Relaxed structures from a DFT study of the ligand transfer O* + Hhfac → O-H* + hfac*, which hands hfac to a top Co atom (originally bonded to 5 O) on bare CoO(100)

They can include metastable forms and reference structures, such as a clean host or a free molecule. Learned potentials proposed many of the starting structures, and made any amorphous part.

A slab (C5Co64F6H2O66), relaxed in r2SCAN+rVV10 with the first 32 atoms held:
143
Lattice="11.9444 0 0 2.9861 11.9028 0 0 0 25" pbc="T T F"
Co 1.493 1.45 6.023
Co 4.479 1.45 6.024
Co 7.465 1.45 6.023
Co 10.451 1.45 6.024
O 2.986 2.96 6
O 5.972 2.96 6
O 8.958 2.96 6
O 11.944 2.96 6
Co 1.493 4.425 6.023
Co 4.479 4.425 6.024
Co 7.465 4.425 6.024
Co 10.452 4.425 6.024
O 2.986 5.935 6
O 5.972 5.935 6
O 8.958 5.935 6
O 11.944 5.935 6
Co 4.479 7.401 6.023
Co 7.465 7.401 6.024
Co 10.451 7.401 6.024
Co 13.438 7.401 6.024
O 2.986 8.911 6
O 5.972 8.911 6
O 8.958 8.911 6
O 11.944 8.911 6
Co 4.479 10.377 6.023
Co 7.465 10.377 6.024
Co 10.451 10.377 6.023
Co 13.438 10.377 6.024
O 2.986 11.887 6
O 5.972 11.887 6
O 8.958 11.887 6
O 11.944 11.887 6
Co 2.984 0.024 8.1
Co 5.973 0.023 8.098
Co 8.958 0.024 8.099
Co 11.944 0.025 8.103
O 1.491 1.521 8.125
O 4.475 1.519 8.12
O 7.467 1.514 8.115
O 10.456 1.519 8.122
Co 2.987 2.997 8.11
Co 5.973 2.999 8.101
Co 8.961 2.999 8.101
Co 11.943 2.999 8.11
O 1.497 4.488 8.103
O 4.471 4.493 8.127
O 7.465 4.488 8.115
O 10.456 4.49 8.124
Co 2.986 5.977 8.109
Co 5.972 5.974 8.099
Co 8.961 5.972 8.098
Co 11.947 5.975 8.096
O 4.472 7.462 8.122
O 7.467 7.463 8.114
O 10.457 7.464 8.114
O 13.442 7.46 8.125
Co 5.97 8.95 8.097
Co 2.984 8.952 8.1
Co 8.956 8.952 8.093
Co 11.947 8.951 8.098
O 4.475 10.443 8.117
O 7.463 10.444 8.111
O 10.452 10.439 8.114
O 13.437 10.442 8.117
O 2.992 0.027 10.204
O 5.975 0.023 10.199
O 8.956 0.025 10.203
O 11.939 0.031 10.212
Co 1.493 1.529 10.228
Co 4.481 1.517 10.222
Co 7.47 1.516 10.225
Co 10.455 1.521 10.229
O 5.981 2.994 10.206
O 8.965 3.003 10.21
Co 1.502 4.495 10.194
Co 4.477 4.493 10.229
Co 7.471 4.494 10.217
Co 10.464 4.491 10.242
O 5.978 5.981 10.199
O 8.974 5.979 10.201
O 11.975 5.963 10.212
Co 4.477 7.469 10.223
Co 7.461 7.469 10.22
Co 10.438 7.483 10.203
Co 13.437 7.473 10.24
O 2.979 8.955 10.208
O 5.967 8.956 10.194
O 8.949 8.959 10.194
O 11.934 8.95 10.205
Co 4.475 10.448 10.223
Co 7.461 10.445 10.217
Co 10.448 10.445 10.222
Co 13.433 10.447 10.224
O 2.976 3.022 10.253
O 11.953 3.031 10.254
O 2.967 5.97 10.267
Co 2.98 0.042 12.306
Co 5.992 0.074 12.298
Co 8.954 0.088 12.307
Co 11.947 0.065 12.316
O 1.512 1.538 12.285
O 4.517 1.504 12.311
O 10.428 1.537 12.316
O 7.476 1.56 12.328
Co 5.995 3.051 12.301
Co 8.956 3.074 12.304
O 4.5 4.508 12.284
O 7.479 4.533 12.305
O 10.457 4.56 12.337
Co 5.963 6.026 12.304
Co 8.923 6.043 12.299
Co 11.82 6.12 12.259
O 4.488 7.536 12.303
O 7.45 7.501 12.314
O 10.398 7.549 12.308
O 13.393 7.508 12.334
Co 2.969 9.015 12.305
Co 5.968 9.007 12.299
Co 8.936 9.024 12.298
Co 11.938 9.032 12.308
O 4.469 10.472 12.317
O 7.461 10.464 12.315
O 10.449 10.491 12.327
O 13.431 10.48 12.321
Co 3.081 2.947 12.412
Co 11.886 2.977 12.419
O 1.469 4.524 12.421
Co 3.032 6.1 12.374
H 1.442 4.654 13.391
O 12.562 3.193 14.51
O 2.781 5.42 14.489
F 2.514 0.306 14.798
F 0.351 0.565 14.769
C 1.662 2.581 14.798
F 5.731 3.623 14.833
C 3.43 4.398 14.796
F 5.403 5.773 14.786
C 2.998 3.053 14.859
C 1.498 1.101 15.223
H 3.741 2.331 15.172
C 4.897 4.613 15.24
F 1.474 1.01 16.558
F 4.965 4.649 16.577

A slab (C5Co64F6H2O66), relaxed in r2SCAN+rVV10 with the first 32 atoms held:
143
Lattice="11.9444 0 0 2.9861 11.9028 0 0 0 25" pbc="T T F"
Co 1.493 1.45 6.023
Co 4.479 1.45 6.024
Co 7.465 1.45 6.023
Co 10.451 1.45 6.024
O 2.986 2.96 6
O 5.972 2.96 6
O 8.958 2.96 6
O 11.944 2.96 6
Co 1.493 4.425 6.023
Co 4.479 4.425 6.024
Co 7.465 4.425 6.024
Co 10.452 4.425 6.024
O 2.986 5.935 6
O 5.972 5.935 6
O 8.958 5.935 6
O 11.944 5.935 6
Co 4.479 7.401 6.023
Co 7.465 7.401 6.024
Co 10.451 7.401 6.024
Co 13.438 7.401 6.024
O 2.986 8.911 6
O 5.972 8.911 6
O 8.958 8.911 6
O 11.944 8.911 6
Co 4.479 10.377 6.023
Co 7.465 10.377 6.024
Co 10.451 10.377 6.023
Co 13.438 10.377 6.024
O 2.986 11.887 6
O 5.972 11.887 6
O 8.958 11.887 6
O 11.944 11.887 6
Co 2.987 0.024 8.1
Co 5.973 0.025 8.103
Co 8.96 0.024 8.099
Co 11.944 0.023 8.098
O 1.497 1.518 8.12
O 4.481 1.52 8.125
O 7.46 1.52 8.122
O 10.45 1.515 8.116
Co 2.985 2.997 8.11
Co 5.973 3 8.111
Co 8.956 2.999 8.101
Co 11.944 2.998 8.101
O 1.499 4.492 8.126
O 4.475 4.488 8.104
O 7.461 4.49 8.125
O 10.452 4.488 8.116
Co 2.986 5.978 8.11
Co 5.969 5.975 8.096
Co 8.956 5.971 8.098
Co 11.945 5.973 8.098
O 4.475 7.461 8.124
O 7.461 7.464 8.114
O 10.449 7.463 8.114
O 13.441 7.462 8.12
Co 11.946 8.95 8.097
Co 2.988 8.951 8.099
Co 5.97 8.95 8.098
Co 8.962 8.953 8.093
O 4.481 10.441 8.115
O 7.467 10.443 8.116
O 10.454 10.445 8.113
O 13.439 10.44 8.114
O 2.98 0.023 10.204
O 5.979 0.031 10.213
O 8.962 0.027 10.203
O 11.941 0.023 10.199
Co 1.491 1.516 10.223
Co 4.478 1.529 10.227
Co 7.462 1.522 10.228
Co 10.449 1.516 10.226
O 8.953 3.003 10.211
O 11.938 2.996 10.209
Co 1.5 4.493 10.225
Co 4.462 4.498 10.196
Co 7.453 4.49 10.241
Co 10.446 4.492 10.219
O 5.939 5.958 10.211
O 8.945 5.978 10.202
O 11.938 5.977 10.203
Co 4.475 7.47 10.241
Co 7.482 7.482 10.202
Co 10.454 7.472 10.218
Co 13.443 7.469 10.222
O 5.986 8.945 10.202
O 2.991 8.957 10.206
O 8.972 8.963 10.193
O 11.949 8.955 10.197
Co 4.482 10.442 10.22
Co 7.471 10.45 10.221
Co 10.46 10.449 10.22
Co 13.44 10.442 10.224
O 2.996 3.022 10.252
O 5.962 3.031 10.254
O 2.999 5.983 10.26
Co 2.991 0.041 12.306
Co 5.972 0.064 12.315
Co 8.967 0.084 12.306
Co 11.925 0.069 12.299
O 1.457 1.502 12.312
O 4.461 1.534 12.284
O 7.492 1.535 12.315
O 10.444 1.559 12.329
Co 8.962 3.072 12.306
Co 11.925 3.05 12.304
O 1.486 4.505 12.285
O 10.44 4.534 12.312
O 7.457 4.556 12.336
Co 8.996 6.041 12.303
Co 11.948 6.036 12.287
Co 6.1 6.111 12.251
O 4.522 7.491 12.33
O 7.525 7.54 12.304
O 10.47 7.508 12.313
O 13.434 7.538 12.301
Co 3.003 9.007 12.302
Co 5.976 9.012 12.302
Co 8.985 9.023 12.296
Co 11.951 9.02 12.302
O 4.479 10.46 12.313
O 7.473 10.472 12.317
O 10.463 10.478 12.322
O 13.443 10.485 12.326
Co 2.894 2.942 12.42
Co 6.029 2.97 12.416
O 4.48 4.512 12.425
Co 2.919 6.077 12.414
H 4.548 4.63 13.395
O 5.358 3.203 14.505
O 3.16 5.414 14.493
F 3.486 0.302 14.811
F 5.647 0.577 14.763
C 4.32 2.583 14.808
F 12.184 3.578 14.819
C 2.531 4.382 14.809
F 12.487 5.733 14.8
C 2.984 3.044 14.885
C 4.499 1.104 15.23
H 2.25 2.316 15.206
C 13.003 4.575 15.245
F 4.538 1.008 16.564
F 12.92 4.592 16.582

A slab (C5Co64F6H2O66), relaxed in r2SCAN+rVV10 with the first 32 atoms held:
143
Lattice="11.9444 0 0 2.9861 11.9028 0 0 0 25" pbc="T T F"
Co 1.493 1.45 6.023
Co 4.479 1.45 6.024
Co 7.465 1.45 6.023
Co 10.451 1.45 6.024
O 2.986 2.96 6
O 5.972 2.96 6
O 8.958 2.96 6
O 11.944 2.96 6
Co 1.493 4.425 6.023
Co 4.479 4.425 6.024
Co 7.465 4.425 6.024
Co 10.452 4.425 6.024
O 2.986 5.935 6
O 5.972 5.935 6
O 8.958 5.935 6
O 11.944 5.935 6
Co 4.479 7.401 6.023
Co 7.465 7.401 6.024
Co 10.451 7.401 6.024
Co 13.438 7.401 6.024
O 2.986 8.911 6
O 5.972 8.911 6
O 8.958 8.911 6
O 11.944 8.911 6
Co 4.479 10.377 6.023
Co 7.465 10.377 6.024
Co 10.451 10.377 6.023
Co 13.438 10.377 6.024
O 2.986 11.887 6
O 5.972 11.887 6
O 8.958 11.887 6
O 11.944 11.887 6
Co 2.988 0.024 8.098
Co 5.973 0.025 8.1
Co 8.957 0.024 8.099
Co 11.942 0.023 8.096
O 1.494 1.518 8.118
O 4.482 1.52 8.122
O 7.459 1.524 8.125
O 10.447 1.516 8.115
Co 2.99 2.999 8.101
Co 5.967 2.999 8.112
Co 8.956 2.999 8.102
Co 11.946 2.998 8.098
O 1.501 4.491 8.123
O 4.483 4.496 8.107
O 7.456 4.491 8.127
O 10.451 4.487 8.116
Co 2.987 5.973 8.116
Co 5.97 5.979 8.109
Co 8.958 5.973 8.095
Co 11.946 5.972 8.097
O 4.475 7.46 8.129
O 7.459 7.461 8.117
O 10.453 7.463 8.111
O 13.445 7.457 8.124
Co 2.985 8.95 8.1
Co 11.948 8.948 8.097
Co 5.971 8.952 8.097
Co 8.96 8.951 8.095
O 4.478 10.441 8.114
O 7.469 10.443 8.113
O 10.454 10.444 8.112
O 13.437 10.439 8.114
O 2.984 0.031 10.197
O 5.978 0.03 10.206
O 8.954 0.027 10.203
O 11.938 0.025 10.196
Co 1.494 1.511 10.216
Co 4.483 1.521 10.238
Co 7.459 1.526 10.231
Co 10.449 1.513 10.223
O 3.017 3.027 10.214
O 8.959 3.001 10.214
O 11.952 2.993 10.203
Co 1.495 4.494 10.229
Co 4.495 4.521 10.213
Co 7.447 4.493 10.22
Co 10.447 4.488 10.22
O 8.963 5.982 10.195
O 11.941 5.971 10.201
Co 4.481 7.467 10.232
Co 7.466 7.475 10.211
Co 10.457 7.474 10.214
Co 13.443 7.46 10.23
O 2.979 8.951 10.207
O 5.986 8.964 10.194
O 8.968 8.958 10.191
O 11.948 8.952 10.198
Co 4.477 10.443 10.215
Co 7.471 10.448 10.219
Co 10.457 10.446 10.22
Co 13.435 10.442 10.222
O 5.942 3.025 10.266
O 2.997 5.958 10.277
O 5.956 5.981 10.26
Co 2.984 0.058 12.298
Co 5.963 0.065 12.303
Co 8.963 0.076 12.305
Co 11.923 0.067 12.3
O 1.461 1.514 12.318
O 4.461 1.516 12.317
O 7.48 1.525 12.327
O 10.446 1.553 12.325
Co 2.848 2.974 12.292
Co 8.934 3.053 12.316
Co 11.893 3.059 12.296
O 1.453 4.503 12.32
O 7.434 4.545 12.268
O 10.432 4.529 12.317
Co 8.97 6.037 12.266
Co 11.922 6.035 12.294
O 4.507 7.502 12.284
O 7.513 7.541 12.292
O 10.461 7.509 12.31
O 13.413 7.516 12.312
Co 2.992 9.004 12.298
Co 5.964 9.024 12.287
Co 8.977 9.023 12.294
Co 11.944 9.016 12.302
O 4.473 10.482 12.299
O 7.469 10.472 12.319
O 10.454 10.477 12.322
O 13.434 10.48 12.323
Co 6.005 2.955 12.429
Co 2.906 6.071 12.439
Co 6.093 6.118 12.432
O 4.375 4.424 12.487
H 4.396 4.458 13.465
O 5.818 3.679 14.531
O 3.629 5.869 14.528
F 8.458 3.379 14.755
C 6.455 4.713 14.808
F 8.742 5.534 14.828
C 4.663 6.505 14.807
F 3.319 8.499 14.784
F 5.476 8.795 14.822
C 6.004 6.054 14.867
C 7.933 4.523 15.231
H 6.74 6.79 15.167
C 4.473 7.981 15.237
F 8.015 4.468 16.565
F 4.442 8.058 16.574
